Relaxed point defects in CdSe2Mg2Te (P3m1)

Each is one defect in a periodic cell, named by the atoms that it adds and removes. Nearby atoms may have rearranged, and its site needn't be the most stable one. Unless it was free, the lattice is the bulk crystal's, which may come from another functional.

Se in place of one Cd atom (Cd8Mg18Se19Te9, charge +2), loosely relaxed in r2SCAN+rVV10:
54
Lattice="-13.0086 0 0 -6.5043 -11.2658 0 -6.5043 3.7553 10.6474" pbc="T T T"
Cd -8.646 -7.418 0.049
Cd -4.364 -7.417 0.048
Cd -6.505 -3.739 0.039
Cd -13.01 -7.538 0.075
Cd -10.738 -3.782 0.064
Cd -2.266 -3.776 0.062
Cd -8.605 -0.066 0.068
Cd -4.408 -0.064 0.066
Se -17.347 -7.51 2.66
Se -13.011 -7.517 2.688
Se -8.673 -7.51 2.661
Se -15.182 -3.763 2.67
Se -10.837 -3.764 2.671
Se -6.506 -3.748 2.671
Se -13.009 -0.02 2.675
Se -8.67 0.001 2.675
Se -4.342 0.001 2.674
Mg -19.515 -8.753 3.368
Mg -15.183 -8.76 3.372
Mg -10.839 -8.76 3.372
Mg -17.358 -5.005 3.395
Mg -13.011 -5.01 3.369
Mg -8.662 -5.006 3.397
Mg -15.197 -1.267 3.387
Mg -10.822 -1.269 3.388
Mg -6.506 -1.255 3.412
Se -19.515 -8.764 5.934
Se -13.011 -4.99 5.948
Se -15.192 -8.758 5.952
Se -10.831 -8.758 5.952
Se -17.348 -5.001 5.978
Se -8.675 -5.002 5.981
Se -10.841 -1.25 5.954
Se -15.181 -1.249 5.953
Se -6.507 -1.23 5.998
Mg -15.167 -6.256 6.569
Mg -10.856 -6.256 6.569
Mg -6.507 1.291 6.569
Mg -19.515 -6.272 6.669
Mg -17.339 -2.491 6.685
Mg -13.011 -2.483 6.661
Mg -8.683 -2.491 6.686
Mg -15.164 1.247 6.654
Mg -10.859 1.247 6.655
Te -15.174 1.258 9.45
Te -23.848 -6.255 9.46
Te -15.185 -6.252 9.457
Te -19.516 -6.246 9.468
Te -21.652 -2.51 9.49
Te -17.377 -2.513 9.489
Te -13.01 -2.474 9.455
Te -19.511 1.288 9.481
Te -10.846 1.258 9.451
Se -13.011 -7.504 10.444

Te in place of one Mg atom (Cd9Mg17Se18Te10, charge +2), loosely relaxed in r2SCAN+rVV10:
54
Lattice="-13.0086 0 0 -6.5043 -11.2658 0 -6.5043 3.7553 10.6474" pbc="T T T"
Cd -12.991 -7.505 0.011
Cd -8.69 -7.51 0.013
Cd -15.009 -3.854 0.024
Cd -6.682 -3.863 0.019
Cd -10.841 -3.76 0.015
Cd -19.481 -11.236 0.058
Cd -15.209 -11.238 0.059
Cd -17.342 -7.552 0.056
Se -12.996 -7.504 2.643
Se -8.684 -7.503 2.643
Se -15.195 -3.75 2.628
Se -6.486 -3.751 2.623
Se -4.336 -0.025 2.606
Se -17.344 -7.525 2.69
Se -10.841 -3.754 2.651
Se -13.005 0.006 2.691
Se -8.674 0.007 2.692
Mg -19.535 -8.75 3.316
Mg -10.84 -8.774 3.344
Mg -15.153 -8.749 3.313
Mg -13.012 -5.003 3.35
Mg -8.67 -5.002 3.349
Mg -10.84 -1.259 3.299
Mg -17.346 -5.015 3.365
Mg -15.178 -1.253 3.357
Mg -6.501 -1.254 3.356
Se -14.956 -8.653 5.936
Se -10.841 -8.739 5.913
Se -19.732 -8.649 5.929
Se -17.348 -4.995 5.938
Se -12.994 -5.004 5.92
Se -8.691 -5.004 5.919
Se -10.837 -1.468 5.941
Se -15.196 -1.254 5.932
Se -6.483 -1.256 5.931
Mg -10.842 -6.254 6.689
Mg -19.531 -6.144 6.709
Mg -15.166 -6.137 6.712
Mg -13.124 -2.567 6.719
Mg -8.555 -2.569 6.72
Mg -17.344 -2.506 6.696
Mg -15.292 1.207 6.716
Te -10.829 1.224 6.694
Mg -6.38 1.2 6.723
Te -10.845 1.231 9.425
Te -23.85 -6.256 9.471
Te -19.557 -6.257 9.473
Te -15.138 -6.26 9.473
Te -21.703 -2.537 9.478
Te -17.344 -2.488 9.476
Te -12.987 -2.545 9.477
Te -19.499 1.303 9.488
Te -15.195 1.305 9.484
Cd -17.349 -7.341 10.643

Te in place of one Cd atom (Cd8Mg18Se18Te10, charge +2), loosely relaxed in r2SCAN+rVV10:
54
Lattice="-13.0086 0 0 -6.5043 -11.2658 0 -6.5043 3.7553 10.6474" pbc="T T T"
Cd -6.503 -3.741 0.011
Cd -13.013 -7.529 0.085
Cd -8.656 -7.407 0.054
Cd -4.354 -7.404 0.051
Cd -10.728 -3.795 0.065
Cd -2.273 -3.787 0.066
Cd -8.591 -0.054 0.063
Cd -4.422 -0.052 0.062
Se -6.506 -3.75 2.642
Se -17.353 -7.516 2.661
Se -13.01 -7.516 2.697
Se -8.668 -7.516 2.664
Se -15.185 -3.761 2.671
Se -10.835 -3.762 2.671
Se -8.676 -0.002 2.67
Se -4.339 -0.002 2.67
Se -13.01 -0.029 2.832
Mg -15.184 -8.763 3.367
Mg -10.837 -8.764 3.367
Mg -19.514 -8.741 3.42
Mg -17.366 -5.005 3.378
Mg -13.01 -5.006 3.361
Mg -8.655 -5.005 3.38
Mg -15.22 -1.28 3.437
Mg -10.803 -1.281 3.437
Mg -6.508 -1.263 3.388
Se -15.193 -8.762 5.942
Se -10.83 -8.762 5.943
Se -13.012 -4.987 5.935
Se -19.514 -8.753 5.976
Se -17.358 -4.998 5.956
Se -8.665 -4.998 5.958
Se -15.194 -1.256 5.994
Se -10.829 -1.257 5.994
Se -6.507 -1.244 5.97
Mg -15.176 -6.252 6.524
Mg -10.848 -6.252 6.521
Mg -6.507 1.275 6.533
Mg -19.515 -6.26 6.677
Mg -17.352 -2.5 6.692
Mg -13.012 -2.487 6.668
Mg -8.67 -2.5 6.692
Mg -15.168 1.249 6.667
Mg -10.853 1.248 6.668
Te -23.761 -6.196 9.384
Te -15.269 -6.197 9.385
Te -19.511 1.18 9.42
Te -19.517 -6.228 9.469
Te -21.647 -2.508 9.49
Te -17.383 -2.516 9.49
Te -13.01 -2.487 9.459
Te -15.18 1.268 9.458
Te -10.836 1.268 9.459
Te -13.009 -7.494 10.495

Mg in place of one Se atom (Cd9Mg19Se17Te9, charge +2), loosely relaxed in r2SCAN+rVV10:
54
Lattice="-13.0086 0 0 -6.5043 -11.2658 0 -6.5043 3.7553 10.6474" pbc="T T T"
Cd -6.5 -3.773 0.065
Cd -13.013 0.021 1.127
Se -13.009 -7.511 2.547
Se -17.25 -7.464 2.569
Se -8.768 -7.463 2.568
Se -15.167 -3.861 2.559
Se -10.851 -3.86 2.559
Se -8.584 0.063 2.562
Se -4.426 0.063 2.563
Se -6.504 -3.75 2.717
Mg -19.514 -8.359 3.137
Mg -15.534 -1.457 3.147
Mg -10.483 -1.457 3.148
Mg -15.123 -8.727 3.406
Mg -10.895 -8.727 3.405
Mg -13.009 -5.067 3.4
Mg -17.324 -5.014 3.368
Mg -8.694 -5.013 3.369
Mg -6.505 -1.225 3.387
Mg -13.01 0.002 4.479
Se -19.514 -8.914 5.703
Se -15.041 -1.172 5.712
Se -10.978 -1.172 5.713
Se -17.277 -5.039 5.949
Se -15.132 -8.73 5.991
Se -10.886 -8.73 5.99
Se -13.009 -5.056 5.986
Se -8.743 -5.038 5.95
Se -6.506 -1.16 5.97
Mg -19.514 -6.173 6.605
Mg -17.418 -2.539 6.627
Mg -8.602 -2.539 6.63
Mg -13.009 -2.612 6.749
Mg -15.272 1.31 6.731
Mg -10.747 1.311 6.732
Mg -15.127 -6.28 6.919
Mg -10.893 -6.281 6.92
Mg -6.505 1.329 6.934
Te -19.515 -6.275 9.335
Te -21.685 -2.498 9.363
Te -17.342 -2.496 9.359
Te -13.006 -2.491 9.489
Te -15.146 1.218 9.465
Te -10.864 1.219 9.466
Te -24.067 -6.404 9.761
Te -14.964 -6.399 9.759
Te -19.512 1.548 9.784
Cd -21.678 -7.488 10.532
Cd -17.35 -7.486 10.534
Cd -19.512 -3.775 10.534
Cd -15.226 -3.796 10.538
Cd -10.789 -3.803 10.539
Cd -17.398 -0.015 10.53
Cd -8.612 -0.018 10.531

Mg in place of one Se atom (Cd9Mg19Se17Te9, charge +4), relaxed in r2SCAN+rVV10:
54
Lattice="-13.0086 0 0 -6.5043 -11.2658 0 -6.5043 3.7553 10.6474" pbc="T T T"
Cd -10.645 -11.186 0.046
Cd -13.012 -7.204 0.043
Cd -6.494 -3.978 0.032
Cd -15.34 -11.182 0.058
Cd -14.926 -3.88 0.055
Cd -11.084 -3.887 0.051
Mg -19.512 -8.768 2.609
Se -17.326 -7.51 2.587
Se -13.004 -7.499 2.606
Se -8.688 -7.508 2.596
Se -15.167 -3.77 2.618
Se -10.844 -3.773 2.614
Se -6.498 -3.747 2.61
Se -13.004 -0.024 2.586
Se -8.66 -0.013 2.634
Se -4.339 -0.017 2.623
Mg -15.17 -8.774 3.263
Mg -10.842 -8.781 3.267
Mg -17.358 -5.011 3.269
Mg -8.651 -5.007 3.27
Mg -15.179 -1.254 3.273
Mg -10.832 -1.258 3.267
Mg -6.499 -1.259 3.312
Mg -13.005 -5.012 3.387
Se -15.149 -8.71 5.841
Se -10.882 -8.718 5.845
Se -17.3 -5.008 5.848
Se -8.725 -5 5.848
Se -15.151 -1.308 5.849
Se -10.876 -1.314 5.842
Se -13.01 -5.013 5.929
Se -6.505 -1.253 5.884
Mg -17.32 -2.521 6.497
Mg -8.702 -2.513 6.503
Mg -6.515 1.281 6.515
Mg -15.151 -6.235 6.661
Mg -10.872 -6.241 6.656
Mg -13.015 -2.551 6.671
Mg -10.13 0.834 6.845
Mg -19.518 -5.398 6.904
Mg -15.918 0.824 6.876
Mg -13.01 2.526 8.875
Te -21.69 -2.481 9.309
Te -17.339 -2.487 9.305
Te -19.509 1.272 9.319
Te -23.875 -6.227 9.414
Te -15.116 -6.218 9.42
Te -13.011 -2.597 9.428
Te -19.501 -6.17 9.548
Te -15.223 1.214 9.515
Te -10.791 1.215 9.495
Cd -23.774 -3.729 10.597
Cd -15.256 -3.723 10.607
Cd -19.495 3.705 10.592

Mg in place of one Se atom (Cd9Mg19Se17Te9, charge -2), loosely relaxed in r2SCAN+rVV10:
54
Lattice="-13.0086 0 0 -6.5043 -11.2658 0 -6.5043 3.7553 10.6474" pbc="T T T"
Cd -4.232 0.001 0.004
Cd -13.657 0.367 1.467
Se -12.975 -7.555 2.649
Se -17.18 -7.38 2.563
Se -8.792 -7.378 2.608
Se -15.196 -3.976 2.58
Se -10.875 -3.719 2.598
Se -8.661 -0.024 2.563
Se -6.551 -3.757 2.653
Se -4.46 -0.002 2.658
Mg -19.437 -8.54 2.838
Mg -15.235 -1.441 2.84
Mg -15.169 -8.807 3.353
Mg -10.834 -8.781 3.408
Mg -17.382 -4.989 3.365
Mg -12.97 -5.047 3.371
Mg -8.771 -4.954 3.382
Mg -6.561 -1.245 3.375
Mg -10.819 -1.246 3.46
Mg -13.092 0.124 4.152
Se -19.526 -8.843 5.806
Se -15.057 -1.179 5.764
Se -15.17 -8.767 5.93
Se -17.386 -4.966 5.933
Se -10.856 -8.749 5.992
Se -8.68 -5.064 5.973
Se -13.001 -5.025 5.951
Se -6.435 -1.228 5.959
Se -10.609 -1.38 6.126
Mg -12.917 -2.505 6.632
Mg -17.265 -2.444 6.645
Mg -19.523 -6.31 6.661
Mg -15.219 -6.242 6.698
Mg -10.798 1.194 6.655
Mg -15.207 1.28 6.729
Mg -8.481 -2.605 6.803
Mg -10.865 -6.268 6.895
Mg -6.51 1.261 6.852
Te -15.065 -6.354 9.426
Te -19.499 -6.331 9.437
Te -17.256 -2.469 9.429
Te -12.958 -2.538 9.44
Te -21.535 -2.55 9.535
Te -15.185 1.227 9.481
Te -10.84 1.225 9.471
Te -24.184 -6.432 9.648
Te -19.538 1.634 9.593
Cd -21.801 -7.452 10.532
Cd -23.755 -3.876 10.537
Cd -15.116 -3.877 10.595
Cd -19.354 -3.833 10.636
Cd -21.555 0.035 10.557
Cd -13.012 -0.044 10.645
Cd -17.507 0.068 10.556

Mg in place of one Se atom (Cd9Mg19Se17Te9, charge -4), relaxed in r2SCAN+rVV10:
54
Lattice="-13.0086 0 0 -6.5043 -11.2658 0 -6.5043 3.7553 10.6474" pbc="T T T"
Cd -13.002 -7.412 0.117
Cd -12.992 -0.075 1.658
Se -15.263 -3.861 2.527
Se -10.747 -3.871 2.529
Se -8.515 0.023 2.539
Se -4.489 0.025 2.528
Se -17.313 -7.481 2.577
Se -8.7 -7.479 2.573
Se -6.5 -3.777 2.58
Se -13.007 -7.457 2.748
Mg -15.216 -1.224 2.9
Mg -10.791 -1.238 2.928
Mg -19.512 -8.906 3.191
Mg -15.201 -8.771 3.341
Mg -10.811 -8.77 3.339
Mg -17.352 -5.053 3.32
Mg -8.656 -5.054 3.324
Mg -13.007 -4.875 3.344
Mg -6.5 -1.284 3.339
Mg -13.009 -0.223 4.32
Se -15.175 -8.775 5.917
Se -10.84 -8.774 5.917
Se -17.327 -4.971 5.904
Se -13.007 -5.041 5.93
Se -8.687 -4.975 5.909
Se -15.197 -1.293 5.87
Se -10.801 -1.306 5.873
Se -6.497 -1.283 5.919
Se -19.516 -8.507 5.98
Mg -15.102 1.279 6.503
Mg -10.917 1.272 6.482
Mg -13.002 -2.548 6.634
Mg -19.511 -6.092 6.737
Mg -17.335 -2.5 6.696
Mg -8.664 -2.506 6.703
Mg -6.502 1.215 6.748
Mg -15.202 -6.267 6.776
Mg -10.814 -6.268 6.787
Te -15.156 1.252 9.346
Te -10.852 1.254 9.33
Te -13.003 -2.535 9.432
Te -24.092 -6.43 9.524
Te -14.945 -6.421 9.508
Te -19.518 -6.133 9.495
Te -21.677 -2.486 9.472
Te -17.342 -2.486 9.466
Te -19.509 1.562 9.467
Cd -21.75 -7.47 10.513
Cd -17.281 -7.469 10.498
Cd -17.437 0.1 10.522
Cd -8.575 0.104 10.519
Cd -23.83 -3.908 10.566
Cd -15.187 -3.903 10.562
Cd -12.997 -0.009 10.56

Mg in place of one Se atom (Cd9Mg19Se17Te9, charge +1, atomic moments summing to 0.3 μB), loosely relaxed in r2SCAN+rVV10:
54
Lattice="-13.0086 0 0 -6.5043 -11.2658 0 -6.5043 3.7553 10.6474" pbc="T T T"
Cd -6.501 -3.769 0.049
Cd -13.007 0.367 1.143
Se -17.243 -7.457 2.589
Se -13.008 -7.548 2.573
Se -8.772 -7.458 2.59
Se -15.181 -3.894 2.553
Se -10.837 -3.892 2.554
Se -8.653 0.012 2.577
Se -4.354 0.009 2.578
Se -6.504 -3.727 2.699
Mg -19.511 -8.554 2.946
Mg -15.397 -1.483 3.209
Mg -10.618 -1.481 3.206
Mg -15.144 -8.76 3.397
Mg -10.872 -8.763 3.395
Mg -13.009 -5.07 3.378
Mg -17.345 -5.017 3.36
Mg -8.671 -5.016 3.36
Mg -6.504 -1.205 3.389
Mg -13.014 -0.09 4.486
Se -19.515 -8.961 5.643
Se -15.098 -1.217 5.824
Se -10.927 -1.215 5.818
Se -17.316 -5.026 5.94
Se -8.702 -5.025 5.94
Se -15.138 -8.74 5.985
Se -10.881 -8.741 5.983
Se -13.009 -5.058 5.96
Se -6.506 -1.14 5.981
Mg -19.513 -6.243 6.584
Mg -17.418 -2.522 6.654
Mg -8.602 -2.522 6.654
Mg -15.259 1.297 6.722
Mg -10.762 1.297 6.72
Mg -15.161 -6.265 6.849
Mg -10.857 -6.265 6.845
Mg -13.012 -2.627 6.774
Mg -6.505 1.348 6.975
Te -19.513 -6.293 9.34
Te -21.656 -2.47 9.394
Te -17.376 -2.467 9.393
Te -13.009 -2.511 9.522
Te -15.156 1.217 9.462
Te -10.856 1.218 9.461
Te -24.013 -6.346 9.641
Te -15.014 -6.34 9.647
Te -19.51 1.676 9.829
Cd -21.702 -7.488 10.538
Cd -17.323 -7.489 10.539
Cd -17.445 0.034 10.53
Cd -8.566 0.032 10.53
Cd -23.771 -3.792 10.57
Cd -19.514 -3.798 10.564
Cd -15.259 -3.784 10.571

Mg in place of one Se atom (Cd9Mg19Se17Te9, charge -1, atomic moments summing to 0.3 μB), loosely relaxed in r2SCAN+rVV10:
54
Lattice="-13.0086 0 0 -6.5043 -11.2658 0 -6.5043 3.7553 10.6474" pbc="T T T"
Cd -6.521 -3.795 0.008
Cd -13.39 0.42 1.33
Se -12.982 -7.541 2.641
Se -17.197 -7.406 2.586
Se -8.771 -7.422 2.601
Se -15.185 -3.897 2.565
Se -10.826 -3.812 2.577
Se -8.645 -0.025 2.581
Se -4.401 0.013 2.59
Se -6.527 -3.735 2.667
Mg -19.459 -8.551 2.899
Mg -15.212 -1.376 2.948
Mg -15.148 -8.802 3.372
Mg -10.84 -8.774 3.408
Mg -17.356 -4.976 3.351
Mg -12.984 -5.022 3.371
Mg -8.704 -4.991 3.377
Mg -10.724 -1.372 3.386
Mg -6.511 -1.22 3.39
Mg -12.988 -0.013 4.3
Se -19.504 -8.919 5.701
Se -15.08 -1.206 5.753
Se -17.369 -4.992 5.923
Se -15.149 -8.765 5.955
Se -10.867 -8.747 5.997
Se -8.685 -5.058 5.961
Se -13.009 -5.04 5.951
Se -10.706 -1.331 6.041
Se -6.461 -1.179 5.985
Mg -19.517 -6.316 6.595
Mg -17.313 -2.469 6.647
Mg -15.212 -6.253 6.733
Mg -12.956 -2.556 6.682
Mg -10.761 1.215 6.698
Mg -15.23 1.262 6.698
Mg -8.524 -2.575 6.761
Mg -10.859 -6.262 6.883
Mg -6.507 1.306 6.941
Te -19.573 -6.301 9.367
Te -17.336 -2.464 9.418
Te -15.183 1.213 9.448
Te -15.114 -6.337 9.481
Te -21.59 -2.53 9.498
Te -12.997 -2.536 9.473
Te -10.858 1.218 9.473
Te -24.123 -6.378 9.664
Te -19.545 1.667 9.749
Cd -21.795 -7.491 10.546
Cd -21.569 0.017 10.542
Cd -17.354 -7.477 10.558
Cd -23.775 -3.836 10.565
Cd -19.428 -3.828 10.638
Cd -15.209 -3.839 10.581
Cd -17.491 0.059 10.553

Mg in place of one Se atom (Cd9Mg19Se17Te9, charge -3, atomic moments summing to 0.3 μB), loosely relaxed in r2SCAN+rVV10:
54
Lattice="-13.0086 0 0 -6.5043 -11.2658 0 -6.5043 3.7553 10.6474" pbc="T T T"
Cd -12.964 -7.482 0.046
Cd -13.222 0.064 1.606
Se -17.212 -7.42 2.541
Se -15.224 -3.944 2.527
Se -8.616 0.004 2.539
Se -8.69 -7.438 2.567
Se -10.812 -3.766 2.556
Se -6.519 -3.761 2.604
Se -4.457 -0.011 2.572
Se -12.95 -7.516 2.688
Mg -15.2 -1.379 2.898
Mg -19.391 -8.768 2.965
Mg -10.916 -1.162 3.103
Mg -15.155 -8.78 3.336
Mg -10.765 -8.795 3.345
Mg -17.368 -5.02 3.337
Mg -12.982 -4.967 3.342
Mg -8.708 -5.003 3.316
Mg -6.542 -1.253 3.329
Mg -13.117 0.001 4.353
Se -15.165 -1.233 5.831
Se -15.16 -8.758 5.915
Se -10.858 -8.757 5.928
Se -19.534 -8.742 5.874
Se -17.364 -4.993 5.911
Se -13.01 -5.03 5.925
Se -8.682 -5.024 5.904
Se -10.769 -1.296 5.89
Se -6.495 -1.261 5.911
Mg -12.98 -2.528 6.607
Mg -10.826 1.245 6.585
Mg -19.528 -6.248 6.66
Mg -17.34 -2.491 6.661
Mg -8.628 -2.541 6.689
Mg -15.216 1.283 6.68
Mg -15.208 -6.251 6.768
Mg -10.832 -6.26 6.805
Mg -6.505 1.228 6.779
Te -19.483 -6.212 9.43
Te -21.633 -2.509 9.449
Te -17.318 -2.477 9.436
Te -12.988 -2.528 9.407
Te -15.159 1.246 9.449
Te -10.831 1.248 9.395
Te -24.095 -6.429 9.544
Te -14.956 -6.395 9.497
Te -19.507 1.591 9.501
Cd -21.736 -7.433 10.509
Cd -23.805 -3.888 10.522
Cd -17.47 0.077 10.538
Cd -8.541 0.065 10.511
Cd -17.246 -7.47 10.555
Cd -15.169 -3.879 10.554
Cd -12.977 -0.033 10.593

Mg in place of one Te atom (Cd9Mg19Se18Te8, charge +4), loosely relaxed in r2SCAN+rVV10:
54
Lattice="-13.0086 0 0 -6.5043 -11.2658 0 -6.5043 3.7553 10.6474" pbc="T T T"
Cd -12.755 -7.599 0.033
Cd -8.93 -7.591 0.037
Cd -10.839 -10.848 0.148
Cd -17.337 -7.676 0.122
Cd -19.494 -11.206 0.157
Cd -8.691 0.048 0.156
Cd -14.668 -3.974 0.266
Cd -7.018 -3.983 0.263
Se -12.96 -7.465 2.621
Se -8.722 -7.464 2.624
Se -10.841 -3.733 2.617
Se -17.344 -7.538 2.711
Se -15.174 -3.766 2.749
Se -6.509 -3.767 2.745
Se -4.336 0.012 2.678
Se -12.991 0.036 2.766
Se -8.689 0.034 2.765
Mg -10.84 -1.277 3.246
Mg -19.597 -8.689 3.342
Mg -15.091 -8.691 3.344
Mg -17.346 -5.048 3.408
Mg -12.961 -4.999 3.432
Mg -8.722 -4.998 3.434
Mg -15.173 -1.228 3.369
Mg -6.508 -1.23 3.369
Mg -10.842 -8.739 3.454
Se -19.567 -8.701 5.927
Se -15.125 -8.702 5.929
Se -15.218 -1.214 5.93
Se -6.461 -1.213 5.93
Mg -10.842 1.422 5.891
Se -10.842 -8.744 6.003
Se -17.346 -4.982 5.963
Se -12.993 -5.014 5.989
Se -8.69 -5.012 5.99
Se -10.84 -1.199 6.05
Mg -17.344 -2.499 6.645
Mg -13.176 -2.548 6.572
Mg -8.504 -2.547 6.574
Mg -10.842 -6.263 6.725
Mg -19.494 -6.208 6.654
Mg -15.198 -6.209 6.655
Mg -15.196 1.26 6.65
Mg -6.486 1.26 6.654
Mg -10.84 -1.294 8.568
Te -17.349 -2.336 9.429
Te -23.848 -6.318 9.508
Te -19.558 -6.294 9.461
Te -15.13 -6.285 9.462
Te -21.67 -2.534 9.475
Te -13.016 -2.544 9.474
Te -19.606 1.381 9.459
Te -15.093 1.367 9.458
Cd -17.353 0.179 10.608

Mg in place of one Te atom (Cd9Mg19Se18Te8, charge -2), relaxed in r2SCAN+rVV10:
54
Lattice="-13.0086 0 0 -6.5043 -11.2658 0 -6.5043 3.7553 10.6474" pbc="T T T"
Cd -2.906 -3.995 0.057
Cd -5.538 -3.168 0.269
Cd -5.215 -0.4 0.51
Se -8.677 -7.515 2.526
Se -10.821 -3.764 2.536
Se -8.622 -0.022 2.538
Se -17.309 -7.537 2.593
Se -12.926 -7.457 2.604
Se -12.997 -0.029 2.592
Se -15.106 -3.774 2.74
Se -6.475 -3.803 2.783
Se -4.266 0.106 3.015
Mg -15.095 -8.767 3.227
Mg -19.528 -8.764 3.253
Mg -8.672 -5.027 3.286
Mg -10.806 -1.273 3.282
Mg -17.285 -5.027 3.371
Mg -12.964 -4.972 3.432
Mg -15.127 -1.279 3.444
Mg -6.46 -1.283 3.391
Mg -10.792 -8.671 3.494
Se -19.577 -8.771 5.806
Se -15.08 -8.761 5.773
Se -8.737 -5.05 5.872
Se -10.854 -1.292 5.856
Se -17.327 -5.069 5.955
Se -13.017 -5.009 6.034
Se -15.143 -1.277 6.016
Se -6.535 -1.278 5.975
Se -10.852 -8.736 6.084
Mg -19.543 -6.287 6.601
Mg -17.35 -2.541 6.63
Mg -8.704 -2.548 6.639
Mg -10.845 1.256 6.568
Mg -15.179 -6.339 6.76
Mg -10.861 -6.245 6.786
Mg -12.982 -2.506 6.843
Mg -15.17 1.243 6.752
Mg -6.534 1.226 6.761
Mg -10.241 2.061 9.152
Te -19.592 -6.135 9.358
Te -21.681 -2.618 9.4
Te -17.254 -2.478 9.4
Te -24.027 -6.36 9.55
Te -14.858 1.147 9.517
Te -15.529 -6.507 9.566
Te -12.97 -2.228 9.612
Te -19.811 0.988 9.562
Cd -21.706 -7.563 10.477
Cd -15.057 -3.852 10.47
Cd -17.266 0.107 10.479
Cd -10.911 -3.781 10.565
Cd -19.421 -3.672 10.603
Cd -6.721 3.563 10.579

Mg in place of one Te atom (Cd9Mg19Se18Te8, charge -4), relaxed in r2SCAN+rVV10:
54
Lattice="-13.0086 0 0 -6.5043 -11.2658 0 -6.5043 3.7553 10.6474" pbc="T T T"
Cd -2.828 -3.724 0.266
Cd -1.479 -0.806 0.513
Cd -4.205 -1.18 1.027
Se -8.667 -7.588 2.481
Se -10.775 -3.738 2.487
Se -8.599 -0.037 2.521
Se -17.301 -7.557 2.551
Se -12.898 -7.586 2.615
Se -6.523 -3.833 2.579
Se -12.861 -0.019 2.759
Se -15.05 -3.982 2.931
Mg -8.645 -5.043 3.244
Mg -19.469 -8.796 3.271
Mg -15.153 -8.822 3.278
Mg -17.391 -5.036 3.262
Mg -12.814 -5.075 3.383
Mg -6.582 -1.425 3.428
Mg -15.051 -1.346 3.375
Mg -10.739 -1.256 3.387
Mg -10.756 -8.804 3.463
Se -4.384 -0.088 3.483
Se -15.156 -8.783 5.84
Se -19.579 -8.679 5.824
Se -8.857 -5.006 5.838
Se -17.404 -5.011 5.855
Se -12.863 -5.004 5.952
Se -6.622 -1.364 6.032
Se -15.059 -1.321 6.025
Se -10.784 -1.237 5.974
Se -10.815 -8.739 6.059
Mg -15.126 -6.209 6.427
Mg -19.654 -6.165 6.463
Mg -17.336 -2.491 6.592
Mg -15.134 1.224 6.737
Mg -6.51 1.199 6.706
Mg -8.737 -2.58 6.849
Mg -12.907 -2.525 6.86
Mg -10.912 1.313 6.865
Mg -10.848 -6.304 6.981
Te -15.201 -6.287 9.149
Mg -17.621 -7.637 9.233
Te -19.801 -6.036 9.196
Te -17.224 -2.454 9.394
Te -19.69 1.028 9.449
Te -14.75 1.135 9.489
Te -21.689 -2.504 9.623
Te -12.836 -2.223 9.603
Cd -11.619 0.893 9.614
Te -24.271 -6.613 9.701
Cd -14.971 -3.802 10.392
Cd -17.227 0.184 10.421
Cd -15.297 3.673 10.439
Cd -10.87 -4.004 10.455
Cd -19.381 -3.661 10.599

Mg in place of one Te atom (Cd9Mg19Se18Te8, charge +1, atomic moments summing to 0.3 μB), relaxed in r2SCAN+rVV10:
54
Lattice="-13.0086 0 0 -6.5043 -11.2658 0 -6.5043 3.7553 10.6474" pbc="T T T"
Cd -12.902 -7.653 0.012
Cd -8.774 -7.655 0.013
Cd -10.838 -3.732 -0.001
Cd -12.969 -0.022 -0.001
Cd -8.71 -0.01 0.005
Cd -4.335 -0.521 0.064
Se -17.346 -7.475 2.634
Se -13.007 -7.493 2.636
Se -8.676 -7.493 2.638
Se -15.222 -3.698 2.586
Se -6.459 -3.698 2.582
Se -10.841 -3.766 2.651
Se -12.997 0.008 2.664
Se -8.684 0.01 2.668
Se -4.337 0.027 2.706
Mg -19.511 -8.739 3.339
Mg -15.181 -8.737 3.342
Mg -13.067 -4.969 3.318
Mg -8.614 -4.968 3.317
Mg -10.841 -1.269 3.284
Mg -10.842 -8.746 3.419
Mg -17.345 -4.96 3.388
Mg -15.189 -1.236 3.411
Mg -6.492 -1.237 3.412
Se -19.518 -8.763 5.936
Se -15.176 -8.763 5.939
Se -13.044 -5.045 5.929
Se -8.638 -5.045 5.929
Se -10.843 -8.769 6.01
Se -17.346 -5.011 5.969
Se -10.84 -1.361 5.975
Se -15.185 -1.227 5.985
Se -6.497 -1.228 5.986
Mg -10.843 1.282 6.484
Mg -19.487 -6.273 6.732
Mg -15.205 -6.272 6.734
Mg -10.841 -6.254 6.672
Mg -13.144 -2.603 6.728
Mg -8.538 -2.604 6.731
Mg -17.345 -2.505 6.667
Mg -15.171 1.267 6.771
Mg -6.514 1.266 6.773
Mg -10.842 -0.992 8.566
Te -19.409 -6.428 9.538
Te -15.279 -6.428 9.538
Te -23.85 -6.209 9.466
Te -17.343 -2.493 9.463
Te -21.636 -2.29 9.576
Te -13.055 -2.293 9.571
Te -19.694 1.183 9.579
Te -15.001 1.196 9.578
Cd -10.84 -3.715 10.63
Cd -12.373 0.639 10.615
Cd -9.315 0.641 10.623
